Relaxed structures from a DFT study of Cu on Si's site at the C core of the basal 90° Shockley partial in SiC (P63mc)

They can include metastable forms and reference structures, such as a clean host or a free molecule. Learned potentials proposed many of the starting structures, and made any amorphous part.

The defect in the dipole's cell (C448CuSi447, charge -3), relaxed in r2SCAN:
896
Lattice="19.5527 -20.1928 -1.5565 17.7566 20.1928 1.5522 0 0 12.3107" pbc="T T T"
C 8.883 -5.506 -0.066
C 17.579 -17.964 -0.017
Si 19.375 -17.344 -0.013
C 19.458 -15.449 -0.013
Si 15.944 -14.795 -0.012
Si 21.251 -14.83 -0.016
C 15.974 -12.903 -0.012
C 21.288 -12.922 -0.014
Si 14.209 -12.274 -0.012
Si 19.518 -12.29 -0.013
Si 24.857 -12.314 -0.02
C 14.205 -10.4 -0.013
C 19.521 -10.395 -0.012
C 24.866 -10.396 -0.014
Si 12.428 -9.786 -0.015
Si 17.743 -9.765 -0.011
Si 23.085 -9.758 -0.012
Si 28.433 -9.76 -0.015
C 12.408 -7.913 -0.02
C 17.719 -7.871 -0.01
C 23.075 -7.844 -0.009
C 28.442 -7.829 -0.008
Si 8.879 -7.347 -0.037
Si 14.165 -7.276 -0.012
Si 19.488 -7.24 -0.009
Si 24.857 -7.199 -0.008
Si 30.234 -7.204 -0.016
C 14.123 -5.401 -0.009
C 19.434 -5.35 -0.007
C 24.828 -5.286 -0.003
C 30.259 -5.287 -0.02
Si 10.632 -4.872 -0.02
Si 5.403 -4.822 -0.021
Si 15.866 -4.743 -0.005
Si 21.199 -4.706 -0.008
Si 32.079 -4.687 -0.012
Si 26.617 -4.618 0.03
C 10.636 -3.051 -0.004
C 5.474 -2.958 -0.013
C 15.768 -2.854 0.004
C 21.085 -2.811 -0.009
C 32.159 -2.783 -0.018
Si 3.791 -2.239 0.007
Si 13.975 -2.244 0.005
Si 19.262 -2.197 -0.003
Si 24.642 -2.115 0.014
Si 30.372 -2.106 -0.029
C 13.788 -0.358 0.036
C 19.056 -0.312 0
C 36.008 -0.304 -0.009
C 26.563 -2.685 0.09
C 4.041 -0.353 0.075
Si 5.969 0.216 0.072
Si 11.979 0.239 0.085
Si 27.169 0.537 0.371
Si 9.413 0.205 1.197
C 8.066 -3.032 1.362
Si 25.081 0.531 1.405
C 8.98 2.105 1.435
C 20.232 -17.98 1.529
C 22.124 -15.468 1.526
C 16.809 -15.431 1.525
Si 23.929 -14.861 1.517
Si 18.59 -14.811 1.525
C 13.329 -12.882 1.528
C 18.627 -12.912 1.526
C 23.957 -12.941 1.52
Si 16.861 -12.282 1.526
Si 22.184 -12.3 1.524
C 11.55 -10.41 1.526
C 16.86 -10.397 1.527
C 22.192 -10.395 1.527
C 27.541 -10.405 1.524
Si 9.773 -9.805 1.523
Si 15.084 -9.773 1.527
Si 20.41 -9.763 1.528
Si 25.761 -9.756 1.525
C 9.762 -7.944 1.51
C 15.06 -7.891 1.525
C 20.39 -7.861 1.53
C 25.761 -7.831 1.53
Si 11.525 -7.317 1.525
Si 16.82 -7.254 1.529
Si 22.166 -7.226 1.53
Si 27.548 -7.188 1.535
C 6.254 -5.469 1.515
C 11.503 -5.461 1.529
C 16.769 -5.369 1.533
C 22.117 -5.33 1.532
C 27.555 -5.267 1.547
Si 8.025 -4.87 1.453
Si 13.232 -4.778 1.53
Si 18.522 -4.725 1.533
Si 23.891 -4.676 1.534
Si 29.382 -4.655 1.533
C 2.879 -2.877 1.537
C 13.163 -2.892 1.546
C 18.411 -2.832 1.536
C 23.774 -2.782 1.537
C 29.45 -2.758 1.533
Si 6.369 -2.362 1.514
Si 11.384 -2.294 1.524
Si 16.604 -2.214 1.544
Si 21.937 -2.175 1.534
Si 33.115 -2.172 1.525
C 1.334 -0.318 1.549
C 21.693 -0.293 1.533
C 33.358 -0.281 1.499
Si 19.892 0.328 1.543
Si 35.16 0.337 1.52
Si 29.927 0.398 1.525
C 3.36 2.191 1.545
C 19.727 2.22 1.545
Si 5.205 2.78 1.524
Si 10.755 2.757 1.522
Si 21.469 2.863 1.541
Si 31.86 2.894 1.54
C 5.257 4.692 1.532
C 10.697 4.669 1.537
C 16.075 4.715 1.547
C 21.399 4.748 1.546
C 31.924 4.781 1.542
Si 7.066 5.308 1.507
Si 12.472 5.318 1.542
Si 17.84 5.355 1.545
Si 28.43 5.456 1.547
C 7.08 7.238 1.531
C 12.449 7.234 1.543
C 17.802 7.25 1.545
C 23.121 7.279 1.547
C 28.429 7.321 1.542
Si 10.656 7.857 1.54
Si 16.015 7.871 1.545
Si 21.344 7.885 1.544
Si 26.654 7.915 1.548
C 10.66 9.778 1.544
C 16.008 9.766 1.545
C 21.329 9.761 1.542
C 26.645 9.773 1.538
Si 14.23 10.405 1.545
Si 19.558 10.394 1.543
Si 24.868 10.382 1.539
C 24.864 12.244 1.533
C 14.251 12.311 1.547
C 19.569 12.281 1.543
Si 16.04 12.931 1.546
Si 21.345 12.895 1.54
C 16.093 14.823 1.547
C 21.381 14.768 1.54
Si 17.891 15.45 1.546
Si 16.255 17.996 1.549
Si 27.658 -2.09 1.607
C 11.178 -0.41 1.622
C 16.397 -0.329 1.563
Si 3.152 0.297 1.559
Si 14.571 0.289 1.588
C 14.392 2.184 1.559
C 30.084 2.29 1.557
C 24.911 2.383 1.552
Si 16.155 2.822 1.551
Si 26.664 2.989 1.602
C 26.667 4.844 1.573
Si 23.15 5.402 1.551
C 17.999 17.344 1.551
C 6.746 -0.53 1.743
C 28.155 -0.239 1.737
C 8.276 -0.525 2.468
Si 8.799 -2.35 2.901
Si 8.881 -7.336 3.044
C 8.874 -5.481 3.019
Si 10.61 -4.822 3.048
Si 24.682 -2.119 3.045
C 24.409 -0.237 3.003
C 30.818 -0.249 3.014
Si 32.562 0.363 3.049
Si 7.953 2.717 2.966
C 7.958 4.649 3.03
C 17.575 -17.964 3.063
Si 19.371 -17.343 3.065
C 19.456 -15.448 3.065
Si 15.954 -14.784 3.065
Si 21.249 -14.828 3.064
C 15.98 -12.897 3.066
C 21.286 -12.921 3.063
Si 14.212 -12.276 3.068
Si 19.516 -12.29 3.065
Si 24.859 -12.317 3.058
C 14.207 -10.403 3.066
C 19.521 -10.395 3.067
C 24.867 -10.399 3.064
Si 12.432 -9.791 3.064
Si 17.742 -9.766 3.067
Si 23.086 -9.759 3.066
Si 28.433 -9.76 3.065
C 12.415 -7.925 3.059
C 17.718 -7.873 3.068
C 23.075 -7.845 3.068
C 28.442 -7.829 3.074
Si 14.169 -7.278 3.063
Si 19.487 -7.241 3.069
Si 24.858 -7.2 3.069
Si 30.234 -7.205 3.076
C 14.129 -5.404 3.065
C 19.432 -5.352 3.072
C 24.83 -5.289 3.07
C 30.261 -5.288 3.083
Si 5.409 -4.82 3.06
Si 15.868 -4.743 3.072
Si 21.197 -4.708 3.071
Si 32.085 -4.696 3.073
Si 26.62 -4.62 3.076
C 5.489 -2.947 3.066
C 10.57 -2.933 3.058
C 15.769 -2.851 3.081
C 21.079 -2.816 3.073
C 32.178 -2.802 3.077
C 26.57 -2.688 3.079
Si 3.783 -2.25 3.073
Si 13.973 -2.241 3.088
Si 19.26 -2.199 3.077
Si 30.41 -2.11 3.069
C 3.968 -0.354 3.103
C 13.718 -0.36 3.149
C 19.048 -0.315 3.076
C 35.992 -0.301 3.073
Si 5.771 0.233 3.126
Si 0.499 0.322 3.088
Si 17.246 0.311 3.091
Si 22.554 0.359 3.052
C 6.074 2.128 3.06
C 11.674 2.128 3.098
C 17.075 2.206 3.087
C 22.355 2.245 3.083
C 32.71 2.257 3.074
C 27.526 2.375 3.148
Si 2.496 2.824 3.085
Si 13.454 2.784 3.097
Si 18.826 2.842 3.082
Si 24.072 2.928 3.102
Si 34.488 2.871 3.074
Si 29.278 2.996 3.091
C 13.383 4.686 3.085
C 18.745 4.73 3.083
C 24.033 4.799 3.101
C 29.303 4.85 3.082
Si 9.761 5.278 3.067
Si 15.159 5.336 3.086
Si 20.503 5.372 3.084
Si 25.786 5.442 3.107
Si 31.074 5.436 3.081
C 9.761 7.214 3.078
C 15.126 7.241 3.084
C 20.466 7.26 3.083
C 25.772 7.308 3.091
Si 7.979 7.862 3.071
Si 13.334 7.861 3.084
Si 18.685 7.877 3.083
Si 23.997 7.901 3.085
Si 29.314 7.92 3.082
C 13.334 9.77 3.085
C 18.673 9.763 3.082
C 23.984 9.765 3.079
Si 11.553 10.421 3.083
Si 16.899 10.399 3.083
Si 22.212 10.388 3.08
C 11.568 12.346 3.086
C 16.917 12.297 3.084
C 22.215 12.263 3.078
Si 18.699 12.918 3.082
Si 23.991 12.865 3.072
Si 13.366 12.953 3.084
C 18.749 14.804 3.084
C 13.409 14.852 3.084
Si 20.537 15.426 3.08
Si 15.22 15.468 3.085
C 15.323 17.365 3.085
Si 18.909 17.98 3.091
Si 11.836 0.225 3.199
Si 27.878 0.563 3.444
Si 8.338 0.211 4.28
C 8.054 -3.006 4.497
Si 29.968 0.538 4.472
C 8.796 2.087 4.504
C 20.231 -17.979 4.603
C 22.124 -15.466 4.601
C 16.807 -15.433 4.605
Si 23.929 -14.86 4.598
Si 18.589 -14.812 4.606
C 13.326 -12.89 4.607
C 18.627 -12.912 4.605
C 23.957 -12.941 4.597
Si 16.861 -12.281 4.606
Si 22.184 -12.301 4.602
C 11.551 -10.411 4.603
C 16.86 -10.396 4.606
C 22.192 -10.395 4.604
C 27.54 -10.407 4.6
Si 9.774 -9.808 4.598
Si 15.084 -9.772 4.605
Si 20.411 -9.762 4.606
Si 25.761 -9.756 4.604
C 9.764 -7.948 4.582
C 15.059 -7.888 4.605
C 20.392 -7.86 4.607
C 25.76 -7.829 4.608
Si 11.524 -7.315 4.59
Si 16.82 -7.253 4.607
Si 22.169 -7.224 4.608
Si 27.544 -7.179 4.613
C 6.255 -5.472 4.592
C 11.502 -5.454 4.583
C 16.768 -5.369 4.611
C 22.123 -5.325 4.609
C 27.534 -5.245 4.625
Si 8.018 -4.862 4.556
Si 13.24 -4.791 4.605
Si 18.522 -4.725 4.612
Si 23.902 -4.669 4.608
Si 29.338 -4.606 4.609
C 2.879 -2.872 4.612
C 13.178 -2.915 4.616
C 18.409 -2.833 4.616
C 23.808 -2.766 4.6
C 29.335 -2.632 4.605
Si 11.405 -2.356 4.627
Si 6.371 -2.302 4.601
Si 16.606 -2.214 4.622
Si 21.948 -2.173 4.605
Si 33.124 -2.172 4.607
C 1.349 -0.319 4.633
C 16.41 -0.329 4.632
C 21.693 -0.294 4.582
C 33.355 -0.281 4.605
Si 19.891 0.327 4.606
Si 35.156 0.339 4.615
Si 25.117 0.387 4.601
C 3.368 2.186 4.628
C 14.405 2.184 4.631
C 19.723 2.219 4.62
C 24.958 2.285 4.633
C 30.142 2.389 4.62
Si 10.682 2.681 4.606
Si 5.211 2.773 4.624
Si 16.162 2.824 4.626
Si 21.463 2.863 4.619
Si 31.894 2.936 4.617
C 10.658 4.624 4.615
C 5.26 4.685 4.613
C 16.077 4.716 4.623
C 21.397 4.749 4.622
C 26.666 4.832 4.649
C 31.943 4.809 4.618
Si 7.069 5.29 4.59
Si 12.452 5.294 4.621
Si 17.842 5.356 4.622
Si 23.144 5.414 4.627
Si 28.43 5.446 4.631
C 7.083 7.225 4.606
C 12.439 7.219 4.62
C 17.802 7.251 4.622
C 23.117 7.287 4.624
C 28.429 7.315 4.623
Si 10.652 7.854 4.618
Si 16.015 7.87 4.622
Si 21.342 7.888 4.622
Si 26.655 7.913 4.626
C 10.659 9.776 4.62
C 16.008 9.766 4.621
C 21.328 9.762 4.619
C 26.645 9.77 4.615
Si 14.23 10.406 4.622
Si 19.558 10.395 4.621
Si 24.87 10.382 4.616
C 24.867 12.247 4.61
C 14.25 12.313 4.623
C 19.569 12.283 4.621
Si 16.039 12.931 4.622
Si 21.346 12.896 4.618
C 16.091 14.824 4.624
C 21.385 14.772 4.618
Si 17.889 15.452 4.623
C 17.994 17.347 4.628
Si 16.249 17.997 4.627
Si 27.38 -2.064 4.673
C 6.586 -0.408 4.673
Si 3.175 0.294 4.657
Si 14.596 0.289 4.651
Si 26.67 2.972 4.674
C 11.041 -0.527 4.829
C 26.892 -0.233 4.798
C 9.502 -0.546 5.481
Si 8.96 -2.367 5.983
C 17.579 -17.965 6.139
Si 19.375 -17.345 6.145
C 19.459 -15.45 6.143
Si 15.944 -14.795 6.144
Si 21.252 -14.831 6.143
C 15.974 -12.903 6.144
C 21.288 -12.923 6.142
Si 14.209 -12.274 6.144
Si 19.518 -12.291 6.143
Si 24.859 -12.316 6.136
C 14.205 -10.4 6.143
C 19.522 -10.395 6.144
C 24.866 -10.398 6.142
Si 12.428 -9.786 6.142
Si 17.743 -9.765 6.145
Si 23.086 -9.758 6.143
Si 28.433 -9.761 6.141
C 12.408 -7.913 6.138
C 17.719 -7.872 6.146
C 23.075 -7.845 6.146
C 28.442 -7.829 6.147
Si 8.881 -7.352 6.119
Si 14.166 -7.277 6.145
Si 19.488 -7.241 6.147
Si 24.857 -7.199 6.147
Si 30.233 -7.205 6.139
C 8.886 -5.51 6.09
C 14.124 -5.402 6.149
C 19.434 -5.35 6.149
C 30.259 -5.288 6.135
Si 10.634 -4.875 6.138
Si 5.402 -4.822 6.126
Si 21.199 -4.706 6.148
Si 32.079 -4.688 6.143
C 10.645 -3.047 6.15
C 5.469 -2.95 6.115
C 21.085 -2.811 6.147
C 32.159 -2.783 6.138
Si 30.372 -2.106 6.127
C 24.233 -0.262 6.105
C 36.005 -0.304 6.146
C 30.639 -0.215 6.08
Si 22.49 0.349 6.131
Si 32.496 0.374 6.125
C 11.695 2.127 6.148
Si 7.959 2.717 6.099
C 7.959 4.648 6.127
Si 7.979 7.86 6.149
Si 23.992 12.863 6.15
C 24.828 -5.286 6.153
Si 15.867 -4.744 6.152
Si 26.618 -4.618 6.185
C 15.768 -2.854 6.16
C 26.563 -2.685 6.245
Si 3.781 -2.243 6.155
Si 13.976 -2.248 6.165
Si 19.262 -2.197 6.153
Si 24.642 -2.115 6.169
C 4.033 -0.353 6.207
C 13.781 -0.362 6.192
C 19.057 -0.312 6.157
Si 11.976 0.232 6.238
Si 0.498 0.322 6.163
Si 17.239 0.311 6.173
C 6.099 2.132 6.177
C 17.072 2.205 6.167
C 22.346 2.245 6.154
C 32.699 2.257 6.154
C 27.516 2.353 6.226
Si 2.494 2.827 6.165
Si 13.463 2.794 6.159
Si 18.825 2.839 6.162
Si 24.066 2.932 6.155
Si 29.272 2.947 6.175
Si 34.483 2.866 6.156
C 13.386 4.692 6.16
C 18.745 4.728 6.161
C 24.031 4.8 6.159
C 29.296 4.82 6.168
Si 9.76 5.278 6.152
Si 15.16 5.338 6.16
Si 20.503 5.37 6.162
Si 25.787 5.441 6.181
Si 31.067 5.423 6.159
C 9.762 7.214 6.155
C 15.127 7.242 6.16
C 20.466 7.259 6.161
C 25.772 7.307 6.167
Si 13.334 7.86 6.158
Si 18.685 7.877 6.16
Si 23.996 7.9 6.163
Si 29.314 7.92 6.16
C 13.335 9.768 6.159
C 18.672 9.763 6.159
C 23.984 9.764 6.156
Si 11.555 10.415 6.16
Si 16.899 10.399 6.16
Si 22.212 10.387 6.157
C 11.574 12.334 6.163
C 16.917 12.297 6.161
C 22.215 12.263 6.156
Si 18.698 12.918 6.16
Si 13.368 12.95 6.163
C 13.414 14.849 6.166
C 18.748 14.805 6.16
Si 20.536 15.428 6.158
Si 15.222 15.468 6.164
C 15.328 17.364 6.167
Si 18.908 17.98 6.168
Si 5.912 0.224 6.263
Si 27.17 0.537 6.526
Si 9.373 0.203 7.341
C 8.048 -3.052 7.511
Si 8.018 -4.879 7.61
Si 25.081 0.531 7.56
C 8.984 2.105 7.556
C 20.235 -17.982 7.685
C 22.126 -15.47 7.683
C 16.809 -15.431 7.681
Si 23.933 -14.864 7.678
Si 18.59 -14.812 7.681
C 13.329 -12.882 7.683
C 18.627 -12.912 7.681
C 23.959 -12.942 7.677
Si 16.861 -12.282 7.681
Si 22.186 -12.301 7.68
C 11.55 -10.411 7.681
C 16.86 -10.397 7.682
C 22.192 -10.395 7.682
C 27.541 -10.405 7.679
Si 9.773 -9.806 7.679
Si 15.084 -9.773 7.683
Si 20.41 -9.764 7.683
Si 25.762 -9.757 7.681
C 9.762 -7.945 7.666
C 15.06 -7.891 7.682
C 20.39 -7.862 7.685
C 25.761 -7.831 7.685
Si 11.523 -7.315 7.683
Si 16.82 -7.253 7.685
Si 22.166 -7.227 7.685
Si 27.548 -7.188 7.69
C 6.246 -5.476 7.663
C 11.499 -5.456 7.688
C 16.768 -5.369 7.689
C 22.117 -5.331 7.688
C 27.555 -5.267 7.702
Si 13.229 -4.777 7.688
Si 18.521 -4.724 7.689
Si 23.891 -4.676 7.69
Si 29.383 -4.655 7.688
C 2.878 -2.878 7.689
C 13.155 -2.89 7.702
C 18.409 -2.832 7.693
C 23.775 -2.782 7.692
C 29.451 -2.758 7.688
Si 6.348 -2.379 7.658
Si 11.372 -2.294 7.692
Si 16.601 -2.213 7.702
Si 21.937 -2.175 7.69
Si 33.116 -2.172 7.681
C 1.335 -0.319 7.699
C 16.39 -0.329 7.719
C 21.693 -0.293 7.688
C 33.359 -0.281 7.655
Si 3.156 0.294 7.719
Si 14.558 0.288 7.75
Si 19.893 0.328 7.699
Si 35.161 0.337 7.677
Si 29.927 0.398 7.681
C 3.359 2.189 7.701
C 14.387 2.183 7.711
C 19.727 2.22 7.7
C 30.084 2.29 7.712
C 24.911 2.384 7.707
Si 5.204 2.778 7.709
Si 10.749 2.757 7.681
Si 16.152 2.821 7.705
Si 21.469 2.863 7.697
Si 31.86 2.894 7.696
C 5.256 4.691 7.69
C 10.694 4.667 7.692
C 16.073 4.714 7.7
C 21.399 4.748 7.701
C 26.668 4.845 7.729
C 31.924 4.781 7.698
Si 7.068 5.297 7.675
Si 12.469 5.317 7.701
Si 17.839 5.354 7.699
Si 23.15 5.401 7.707
Si 28.43 5.456 7.703
C 7.08 7.232 7.682
C 12.448 7.233 7.699
C 17.801 7.25 7.699
C 23.121 7.279 7.702
C 28.429 7.321 7.698
Si 10.655 7.854 7.697
Si 16.015 7.87 7.699
Si 21.344 7.884 7.699
Si 26.654 7.914 7.703
C 10.66 9.777 7.698
C 16.008 9.766 7.699
C 21.328 9.76 7.696
C 26.645 9.773 7.693
Si 14.23 10.405 7.699
Si 19.558 10.394 7.698
Si 24.868 10.38 7.694
C 24.865 12.242 7.687
C 14.251 12.311 7.701
C 19.568 12.282 7.698
Si 16.039 12.931 7.701
Si 21.345 12.895 7.695
C 16.092 14.823 7.702
C 21.38 14.77 7.693
Si 17.89 15.45 7.701
C 17.997 17.344 7.706
Si 16.253 17.996 7.704
Si 27.658 -2.09 7.762
C 6.692 -0.55 7.836
C 11.136 -0.412 7.757
Si 26.664 2.989 7.758
C 28.155 -0.239 7.892
C 8.185 -0.546 8.46
Si 8.756 -2.28 9.053
C 17.575 -17.964 9.219
Si 19.372 -17.345 9.22
C 19.456 -15.448 9.22
Si 15.953 -14.784 9.22
Si 21.25 -14.829 9.219
C 15.98 -12.897 9.222
C 21.287 -12.922 9.219
Si 14.212 -12.276 9.223
Si 19.517 -12.291 9.221
Si 24.863 -12.319 9.213
C 14.207 -10.403 9.222
C 19.521 -10.396 9.222
C 24.868 -10.399 9.219
Si 12.431 -9.791 9.219
Si 17.742 -9.766 9.222
Si 23.087 -9.759 9.221
Si 28.433 -9.76 9.22
C 12.415 -7.924 9.215
C 17.718 -7.873 9.224
C 23.075 -7.845 9.224
C 28.442 -7.829 9.229
Si 8.879 -7.335 9.2
Si 14.167 -7.277 9.219
Si 19.487 -7.241 9.224
Si 24.858 -7.2 9.224
Si 30.234 -7.205 9.231
C 8.869 -5.484 9.174
C 14.126 -5.402 9.221
C 19.432 -5.351 9.227
C 24.83 -5.289 9.225
C 30.261 -5.288 9.239
Si 5.403 -4.828 9.212
Si 10.596 -4.805 9.205
Si 15.865 -4.741 9.228
Si 21.196 -4.708 9.227
Si 32.086 -4.696 9.228
Si 26.62 -4.62 9.231
C 5.479 -2.971 9.21
C 10.543 -2.912 9.215
C 15.762 -2.85 9.237
C 21.078 -2.816 9.228
C 32.179 -2.802 9.232
C 26.57 -2.688 9.235
Si 3.787 -2.245 9.227
Si 13.962 -2.237 9.247
Si 19.259 -2.198 9.232
Si 24.682 -2.119 9.201
Si 30.41 -2.11 9.225
C 3.969 -0.357 9.246
C 19.046 -0.314 9.231
C 35.997 -0.302 9.228
C 24.409 -0.237 9.158
C 30.818 -0.249 9.17
Si 0.507 0.319 9.245
Si 17.242 0.312 9.246
Si 22.554 0.359 9.207
Si 32.563 0.363 9.205
C 6.091 2.114 9.223
C 17.073 2.206 9.241
C 22.355 2.246 9.238
C 32.71 2.256 9.23
Si 8.001 2.64 9.174
Si 2.501 2.82 9.246
Si 18.824 2.842 9.237
Si 34.489 2.871 9.23
Si 29.278 2.996 9.247
C 7.962 4.639 9.181
C 13.386 4.69 9.24
C 18.745 4.73 9.238
C 29.303 4.85 9.238
Si 9.76 5.276 9.231
Si 15.159 5.336 9.24
Si 20.502 5.372 9.239
Si 31.074 5.436 9.237
C 9.763 7.217 9.232
C 15.128 7.243 9.238
C 20.465 7.26 9.238
C 25.772 7.308 9.246
Si 7.981 7.859 9.226
Si 13.338 7.867 9.238
Si 18.685 7.877 9.237
Si 23.996 7.901 9.241
Si 29.314 7.919 9.237
C 13.335 9.774 9.238
C 18.672 9.762 9.237
C 23.984 9.764 9.234
Si 11.554 10.421 9.237
Si 16.899 10.399 9.238
Si 22.211 10.386 9.235
C 11.568 12.346 9.24
C 16.917 12.296 9.239
C 22.212 12.26 9.233
Si 18.698 12.917 9.238
Si 23.987 12.862 9.225
Si 13.366 12.953 9.239
C 18.748 14.804 9.239
C 13.41 14.852 9.24
Si 20.537 15.425 9.236
Si 15.221 15.468 9.241
C 15.324 17.365 9.242
Si 18.909 17.98 9.245
C 13.686 -0.359 9.303
Si 5.824 0.204 9.304
C 11.671 2.137 9.25
C 27.526 2.375 9.303
Si 13.448 2.784 9.251
Si 24.072 2.928 9.257
C 24.033 4.799 9.256
Si 25.786 5.442 9.262
Si 11.772 0.234 9.368
Si 27.878 0.563 9.599
Cu 8.361 0.268 10.374
C 8.044 -3.001 10.65
Si 29.968 0.538 10.627
Si 23.932 -14.862 10.747
C 9.763 -7.947 10.738
Si 11.521 -7.312 10.743
C 6.252 -5.471 10.749
C 11.496 -5.451 10.735
Si 8.016 -4.849 10.708
C 21.693 -0.293 10.737
C 8.914 2.226 10.695
Si 7.082 5.279 10.742
C 20.233 -17.979 10.758
C 22.125 -15.467 10.755
C 16.807 -15.433 10.76
Si 18.589 -14.812 10.76
C 13.326 -12.889 10.762
C 18.627 -12.912 10.76
C 23.959 -12.941 10.752
Si 16.861 -12.281 10.761
Si 22.185 -12.301 10.756
C 11.55 -10.411 10.758
C 16.86 -10.396 10.762
C 22.192 -10.395 10.76
C 27.54 -10.405 10.756
Si 9.773 -9.806 10.753
Si 15.084 -9.771 10.76
Si 20.411 -9.763 10.761
Si 25.762 -9.755 10.758
C 15.059 -7.888 10.76
C 20.392 -7.86 10.763
C 25.76 -7.828 10.763
Si 16.82 -7.253 10.762
Si 22.169 -7.223 10.763
Si 27.544 -7.179 10.768
C 16.767 -5.369 10.766
C 22.124 -5.325 10.764
C 27.534 -5.244 10.78
Si 13.233 -4.786 10.76
Si 18.521 -4.724 10.767
Si 23.902 -4.669 10.763
Si 29.338 -4.606 10.764
C 2.886 -2.873 10.771
C 13.166 -2.911 10.772
C 18.408 -2.832 10.771
C 23.808 -2.766 10.756
C 29.335 -2.632 10.76
Si 6.348 -2.313 10.758
Si 11.387 -2.342 10.791
Si 16.603 -2.213 10.775
Si 21.948 -2.173 10.76
Si 33.126 -2.172 10.763
Si 27.38 -2.064 10.828
C 6.501 -0.502 10.827
C 1.358 -0.32 10.791
C 16.404 -0.328 10.783
C 33.357 -0.281 10.761
Si 3.199 0.285 10.811
Si 14.584 0.291 10.801
Si 19.891 0.327 10.76
Si 35.159 0.339 10.771
Si 25.118 0.387 10.757
C 3.377 2.181 10.785
C 14.402 2.186 10.785
C 19.722 2.22 10.774
C 24.957 2.284 10.789
C 30.141 2.389 10.775
Si 10.688 2.731 10.765
Si 5.231 2.757 10.773
Si 16.159 2.825 10.78
Si 21.463 2.864 10.774
Si 31.893 2.937 10.773
Si 26.67 2.972 10.83
C 5.267 4.679 10.769
C 10.694 4.67 10.774
C 16.078 4.717 10.778
C 21.396 4.749 10.777
C 26.665 4.832 10.804
C 31.942 4.809 10.773
Si 12.464 5.317 10.777
Si 17.842 5.356 10.777
Si 23.143 5.414 10.783
Si 28.43 5.446 10.787
C 7.085 7.224 10.761
C 12.45 7.236 10.776
C 17.803 7.251 10.777
C 23.117 7.287 10.779
C 28.429 7.314 10.778
Si 10.657 7.856 10.772
Si 16.016 7.871 10.777
Si 21.341 7.888 10.777
Si 26.654 7.913 10.781
C 10.66 9.779 10.775
C 16.008 9.767 10.777
C 21.327 9.762 10.775
C 26.644 9.771 10.771
Si 14.23 10.408 10.777
Si 19.557 10.394 10.776
Si 24.869 10.383 10.772
C 24.865 12.247 10.765
C 14.25 12.314 10.778
C 19.567 12.281 10.776
Si 16.04 12.932 10.778
Si 21.343 12.894 10.773
C 16.092 14.825 10.779
C 21.379 14.766 10.772
Si 17.891 15.452 10.779
C 17.998 17.347 10.784
Si 16.252 17.997 10.782
C 11.001 -0.523 11.026
C 26.892 -0.233 10.954
C 9.485 -0.526 11.763
Si 8.954 -2.326 12.118
C 30.639 -0.215 12.235
Si 8.008 2.71 12.223
C 24.233 -0.262 12.26
Si 0.502 0.321 12.317
Si 17.238 0.312 12.325
Si 22.489 0.35 12.286
Si 32.497 0.374 12.28
C 6.127 2.127 12.324
C 11.707 2.139 12.31
C 17.071 2.205 12.322
C 22.346 2.245 12.309
C 32.699 2.257 12.309
Si 2.497 2.824 12.314
Si 13.465 2.799 12.318
Si 18.825 2.84 12.317
Si 24.066 2.932 12.311
Si 29.272 2.948 12.33
Si 34.483 2.866 12.31
C 7.967 4.663 12.295
C 13.394 4.699 12.316
C 18.745 4.728 12.317
C 24.031 4.8 12.315
C 29.295 4.82 12.323
Si 9.767 5.289 12.301
Si 15.164 5.341 12.316
Si 20.503 5.37 12.317
Si 25.786 5.441 12.336
Si 31.067 5.423 12.314
C 9.765 7.224 12.312
C 15.13 7.245 12.316
C 20.466 7.259 12.317
C 25.772 7.307 12.322
Si 7.981 7.861 12.303
Si 13.339 7.866 12.314
Si 18.685 7.877 12.316
Si 23.996 7.901 12.318
Si 29.314 7.92 12.315
C 13.337 9.772 12.316
C 18.672 9.762 12.315
C 23.984 9.764 12.312
Si 11.556 10.417 12.315
Si 16.899 10.399 12.316
Si 22.212 10.388 12.313
C 11.574 12.336 12.319
C 16.916 12.297 12.317
C 22.215 12.263 12.311
Si 18.699 12.918 12.315
Si 23.991 12.866 12.305
Si 13.368 12.95 12.319
C 13.415 14.849 12.322
C 18.749 14.805 12.317
Si 20.539 15.429 12.314
Si 15.223 15.468 12.32
C 15.33 17.364 12.322
Si 18.915 17.981 12.326
C 27.516 2.353 12.382
